Relaxed structures: C2/m MgV2O6(10-1) on C2/m ZnV2O6(10-1)

1 cell of MgV2O6(10-1) on 1 of ZnV2O6(10-1), with [010] along [010]; the film is strained by +0.8% and +0.2% in the plane and +0.1% along its normal. The learned potential PET-MAD placed the film on the substrate, for up to three pairs of terminations. DFT then relaxed up to 6 Å on each side of the interface, with the rest of the substrate held and the rest of the film rigid, and the same atoms of each slab alone.

The interface (6 Mg, 72 O, 24 V and 6 Zn atoms), relaxed in r2SCAN+rVV10:
108
Lattice="3.4955 0 0 0 8.9763 0 0 0 50.4" pbc="T T F"
O 1.784 5.867 7.122
O 3.492 3.946 7.259
O 1.802 8.535 7.647
V 1.626 3.993 7.796
O 1.762 2.174 7.907
Zn 3.493 1.221 8.168
V 1.777 7.045 8.327
O 0.02 6.848 8.921
O 1.647 4.513 9.351
O 0.012 0.497 9.993
O 1.758 7.346 10.404
O 3.476 2.957 10.932
V 0.005 7.144 10.957
Zn 1.752 4.259 11.243
V 3.492 1.376 11.427
O 3.491 5.575 11.502
O 1.745 1.195 11.975
O 0 8.098 12.361
O 1.748 3.813 13.112
O 0 1.74 13.491
V 1.748 1.586 14.044
O 1.748 6.361 13.969
Zn 0 7.67 14.274
V 1.748 4.777 14.503
O 1.748 0.002 14.578
O 0 4.623 15.056
O 1.748 2.55 15.436
O 0 7.241 16.187
O 1.748 5.168 16.566
O 0 0.812 17.044
V 0 5.014 17.119
Zn 1.748 2.121 17.349
V 0 8.204 17.578
O 0 3.43 17.653
O 1.748 8.051 18.131
O 0 5.977 18.511
O 1.748 1.692 19.262
O 0 8.583 19.645
O 1.747 4.234 20.108
V 1.747 8.422 20.201
Zn 3.495 5.542 20.417
V 1.747 2.659 20.641
O 1.747 6.844 20.723
O 3.495 2.495 21.191
O 1.747 0.394 21.59
O 3.495 5.125 22.325
O 1.747 3.018 22.707
O 3.494 7.646 23.212
V 3.495 2.857 23.264
Zn 1.746 8.956 23.503
V 3.494 6.063 23.721
O 3.495 1.28 23.801
O 1.747 5.903 24.278
O 3.495 3.81 24.64
O 1.747 8.543 25.419
O 3.494 6.414 25.802
O 1.746 2.078 26.327
V 1.747 6.24 26.354
Mg 3.494 3.368 26.603
V 1.746 0.489 26.821
O 1.747 4.66 26.883
O 3.494 0.32 27.372
O 1.747 7.189 27.73
O 3.494 2.936 28.574
O 1.746 0.824 28.911
O 3.494 5.46 29.429
V 3.494 0.653 29.47
Mg 1.746 6.762 29.704
V 3.494 3.88 29.951
O 3.494 8.037 29.959
O 1.746 3.705 30.508
O 3.494 1.549 30.875
O 1.746 6.369 31.678
O 3.494 4.236 32.036
V 1.745 4.057 32.595
O 1.748 8.837 32.564
Mg 0 1.175 32.845
O 1.746 2.485 33.116
V 1.747 7.268 33.093
O 3.495 7.091 33.651
O 1.747 4.95 34.012
O 3.494 0.795 34.815
O 1.746 7.638 35.173
O 0 3.263 35.701
V 3.493 7.459 35.732
Mg 1.748 4.577 35.981
V 3.495 1.693 36.23
O 3.494 5.887 36.253
O 1.747 1.516 36.788
O 3.494 8.352 37.149
O 1.746 4.196 37.952
O 3.494 2.063 38.31
V 1.744 1.867 38.865
O 1.743 6.683 38.868
Mg 3.488 7.963 39.101
O 1.739 0.281 39.346
V 1.747 5.097 39.367
O 0.002 4.905 39.925
O 1.754 2.747 40.284
O 3.428 7.697 41.06
O 1.753 5.359 41.441
V 0.006 5.195 42.032
Mg 1.775 2.286 42.227
O 0.049 1.063 42.409
O 0.004 3.624 42.642
V 3.421 8.306 42.586
O 1.778 8.247 43.159
O 0.035 6.261 43.278

The slab of C2/m ZnV2O6(10-1) alone (36 O, 12 V and 6 Zn atoms), relaxed in r2SCAN+rVV10:
54
Lattice="3.4955 0 0 0 8.9763 0 0 0 30.72" pbc="T T F"
O 1.784 5.867 6.672
O 3.492 3.946 6.809
O 1.802 8.535 7.197
V 1.626 3.993 7.346
O 1.762 2.174 7.457
Zn 3.493 1.221 7.717
V 1.777 7.045 7.877
O 0.02 6.848 8.471
O 1.647 4.513 8.902
O 0.012 0.497 9.543
O 1.758 7.346 9.954
O 3.476 2.957 10.482
V 0.005 7.144 10.507
Zn 1.752 4.259 10.793
V 3.492 1.376 10.977
O 3.491 5.575 11.052
O 1.745 1.195 11.525
O 0 8.098 11.911
O 1.748 3.813 12.662
O 0 1.74 13.041
O 1.748 6.361 13.519
V 1.748 1.586 13.595
Zn 0 7.67 13.824
O 1.748 0.002 14.128
V 1.748 4.777 14.053
O 0 4.623 14.606
O 1.748 2.55 14.986
O 0 7.241 15.737
O 1.748 5.168 16.116
O 0 0.812 16.594
V 0 5.014 16.669
Zn 1.748 2.121 16.899
V 0 8.204 17.128
O 0 3.43 17.203
O 1.748 8.051 17.681
O 0 5.977 18.061
O 1.748 1.692 18.811
O 3.494 8.585 19.195
O 1.751 4.221 19.677
V 1.75 8.415 19.745
Zn 3.488 5.548 19.937
V 1.75 2.649 20.212
O 1.74 6.831 20.245
O 0.005 2.457 20.776
O 1.734 0.329 21.169
O 3.489 5.263 21.84
O 1.761 2.96 22.245
V 0.031 2.759 22.847
Zn 1.411 8.618 22.996
O 3.177 7.607 23.219
V 3.438 5.82 23.386
O 0.168 1.25 23.515
O 1.554 5.86 23.956
O 3.386 3.898 24.067

The strained slab of C2/m MgV2O6(10-1) alone (6 Mg, 36 O and 12 V atoms), relaxed in r2SCAN+rVV10:
54
Lattice="3.4955 0 0 0 8.9763 0 0 0 32" pbc="T T F"
O 1.714 8.467 7.132
O 3.463 6.477 7.251
O 1.742 2.125 7.781
V 1.812 6.42 7.828
O 1.7 4.688 8.024
Mg 3.459 3.479 8.189
V 1.736 0.551 8.385
O 3.487 0.378 8.976
O 1.798 7.033 9.352
O 3.488 2.988 10.125
O 1.743 0.83 10.488
V 3.492 0.644 11.047
O 0.004 5.463 11.051
Mg 1.748 6.754 11.314
V 0 3.878 11.54
O 0.001 8.032 11.544
O 1.747 3.692 12.093
O 3.494 1.544 12.461
O 1.746 6.365 13.264
O 3.494 4.232 13.622
O 1.747 8.833 14.149
V 1.745 4.053 14.181
Mg 3.495 1.171 14.43
O 1.746 2.48 14.702
V 1.747 7.263 14.679
O 3.495 7.086 15.237
O 1.746 4.946 15.598
O 3.494 0.79 16.401
O 1.746 7.633 16.759
O 3.495 3.258 17.286
V 3.493 7.455 17.317
Mg 1.747 4.572 17.567
V 3.494 1.689 17.816
O 3.494 5.882 17.839
O 1.747 1.511 18.374
O 3.494 8.348 18.735
O 1.746 4.192 19.538
O 3.494 2.059 19.896
V 1.744 1.862 20.45
O 1.743 6.679 20.454
Mg 3.488 7.958 20.687
O 1.739 0.277 20.932
V 1.746 5.092 20.953
O 0.002 4.9 21.511
O 1.754 2.743 21.869
O 3.428 7.693 22.645
O 1.753 5.354 23.027
V 0.006 5.191 23.617
Mg 1.775 2.282 23.813
O 0.049 1.059 23.994
O 0.004 3.62 24.227
V 3.421 8.301 24.172
O 1.778 8.243 24.745
O 0.034 6.257 24.863
